Relaxed crystal structures

C6N4 (P21/c), relaxed in r2SCAN+rVV10:
{"group": "P2_1/c", "cell": {"a": 6.862, "b": 5.989, "c": 9.374, "beta": 129.5}, "sites": [["C", "4e", 0.0754, 0.2537, 0.4275], ["C", "4e", 0.0949, 0.0411, 0.5024], ["C", "4e", 0.3191, 0.5833, 0.0831], ["N", "4e", 0.0591, 0.0734, 0.8665], ["N", "4e", 0.502, 0.6839, 0.1492]]}

C5H3NI2 (Fmm2), relaxed in r2SCAN+rVV10:
{"group": "Fmm2", "cell": {"a": 6.649, "b": 17.026, "c": 6.143}, "sites": [["C", "4a", 0, 0, 0], ["C", "8c", 0, 0.0663, 0.3392], ["C", "8c", 0, 0.0706, 0.1137], ["H", "4a", 0, 0, 0.8228], ["H", "8c", 0, 0.1264, 0.0297], ["N", "4a", 0, 0, 0.4509], ["I", "8c", 0, 0.1711, 0.5244]]}

C6H4SBr2 (P21/c), relaxed in r2SCAN+rVV10:
{"group": "P2_1/c", "cell": {"a": 9.603, "b": 7.061, "c": 11.358, "beta": 109.79}, "sites": [["C", "4e", 0.0489, 0.1927, 0.4292], ["C", "4e", 0.0977, 0.7461, 0.0776], ["C", "4e", 0.1755, 0.2466, 0.0229], ["C", "4e", 0.2296, 0.7061, 0.1635], ["C", "4e", 0.2813, 0.0741, 0.4056], ["C", "4e", 0.3075, 0.1871, 0.5089], ["H", "4e", 0.101, 0.6642, 0.5006], ["H", "4e", 0.171, 0.1584, 0.0995], ["H", "4e", 0.361, 0.0051, 0.3719], ["H", "4e", 0.417, 0.2212, 0.5725], ["S", "4e", 0.0965, 0.0488, 0.3248], ["Br", "4e", 0.2573, 0.5508, 0.3042], ["Br", "4e", 0.4063, 0.6907, 0.6526]]}

C6H4SBr2 (P21/c), relaxed in r2SCAN+rVV10:
{"group": "P2_1/c", "cell": {"a": 12.265, "b": 3.922, "c": 15.472, "beta": 89.77}, "sites": [["C", "4e", 0.7511, -0.0307, 1.0453], ["C", "4e", 0.8378, 0.1214, 1.0008], ["C", "4e", 0.8297, 0.1548, 0.912], ["C", "4e", 0.7401, 0.0454, 0.8653], ["C", "4e", 0.6563, 0.8922, 0.9118], ["C", "4e", 0.6595, 0.8519, 1.0006], ["S", "4e", 0.7517, -0.0858, 0.1579], ["H", "4e", 0.8497, 0.0566, 0.172], ["H", "4e", 0.9092, 0.2123, 1.0348], ["H", "4e", 0.5929, 0.7297, 1.0348], ["H", "4e", 0.7354, 0.0764, 0.796], ["Br", "4e", 0.9482, 0.3508, 0.8496], ["Br", "4e", 0.5339, 0.731, 0.8497]]}
